Relaxed crystal structures

CoZnB (Cmcm), relaxed in r2SCAN:
{"group": "Cmcm", "cell": {"a": 2.703, "b": 14.549, "c": 2.977}, "sites": [["Co", "4c", 0, 0.4238, 0.25], ["Zn", "4c", 0, 0.1916, 0.25], ["B", "4c", 0, 0.0341, 0.25]]}

Co2Pt5B2 (P-3m1), relaxed in LDA:
{"group": "P-3m1", "cell": {"a": 2.777, "c": 16.519}, "sites": [["Pt", "1a", 0, 0, 0], ["Co", "2d", "1/3", "2/3", 0.1222], ["Pt", "2d", "1/3", "2/3", 0.7504], ["B", "2d", "1/3", "2/3", 0.3391], ["Pt", "2d", "1/3", "2/3", 0.5738]]}

CoPt2B2 (R-3m), relaxed in r2SCAN:
{"group": "R-3m", "cell": {"a": 2.935, "c": 22.884}, "sites": [["Co", "3a", 0, 0, 0], ["Pt", "6c", 0, 0, 0.1139], ["B", "6c", 0, 0, 0.2749]]}

CoIr2B2 (R-3m), relaxed in r2SCAN:
{"group": "R-3m", "cell": {"a": 2.778, "c": 23.772}, "sites": [["Co", "3a", 0, 0, 0], ["Ir", "6c", 0, 0, 0.1161], ["B", "6c", 0, 0, 0.2762]]}

Co2Zn2B (C2/m), relaxed in LDA:
{"group": "C2/m", "cell": {"a": 18.296, "b": 2.743, "c": 4.085, "beta": 95.7}, "sites": [["B", "4i", 0.7612, 0, 0.1369], ["Co", "4i", 0.7982, 0, 0.6566], ["Co", "4i", 0.3385, 0, 0.1766], ["Zn", "4i", 0.4125, 0, 0.7116], ["Zn", "4i", 0.9543, 0, 0.2299]]}
